Crystal record: Mg4CdTe5 (I-4m2)

This crystal was derived from Be4CdTe5 (I-4m2; itself a constructed crystal) by replacing Be by Mg.

How was it computed?
Structure relaxed by r2SCAN in the program VASP. Also run on that structure: the hybrid HSE06 (VASP). Relaxed separately: PBEsol (VASP).

Computing times, on virtual CPUs of a shared Intel Xeon server
Method | k-points | One run
r2SCAN (VASP) | 5×5×5 | 3.3 min on 1 CPU
PBEsol (VASP) | 5×5×5 | 1.7 min on 1 CPU
TM (VASP) | 5×5×5 | 1.9 min on 2 CPUs
TPSS (VASP) | 5×5×5 | 5.5 min on 6 CPUs
HSE06 (VASP) | 3×3×3 | 4.5 min on 2 CPUs
DD-RSH-CAM (VASP) | 3×3×3 | 4.9 min on 2 CPUs
One run is the wall time to compute the 10-atom cell from scratch, at fixed geometry with those k-points, plus any analysis of its bands, orbitals and charges, which differs between methods. One run of DD-RSH-CAM (VASP) leaves out the run for its permittivity.

Spin-orbit coupling is left out of the properties listed below, though the crystal holds Te. The thermal expansion is from quasi-harmonic theory to first order, for the perfect crystal. Against 74 measured crystals, r2SCAN's mean coefficient was typically 10% off, and one time in ten 30% or more. PBEsol's was no worse, at 9% and 21%. The phonons were computed in supercells, with k-meshes of their own.

Where are the atoms?
The crystal is tetragonal, I-4m2 (No. 119), with a = 4.590 Å, c = 32.294 Å. Its sites are Mg 4e (0, 0, 0.2003), 4e (0, 0, 0.3990); Cd 2a (0, 0, 0); Te 2c (0, 1/2, 1/4), 4f (0, 1/2, 0.0518), 4f (1/2, 0, 0.1507).

What does the calculation predict?
Property | r2SCAN | HSE06 | PBEsol
Band gap (eV) | 2.52 | 2.80 | 1.89
Formation energy (eV/atom) | −0.957 | n/a | −0.730
Volume per atom (Å³) | 34.02 | n/a | 33.57
Mean linear thermal expansion coefficient at 300 K (10⁻⁶/K) | 4.78 | n/a | 2.03

In r2SCAN the gap is direct; the valence edge is mainly Te p. In Quantum ESPRESSO, PBEsol gives a mean linear thermal expansion coefficient at 300 K of 2.75 × 10⁻⁶/K (while in VASP it gives 2.03 × 10⁻⁶/K).

What is known of its stability?
At 0 K, r2SCAN finds no imaginary vibration at the zone centre.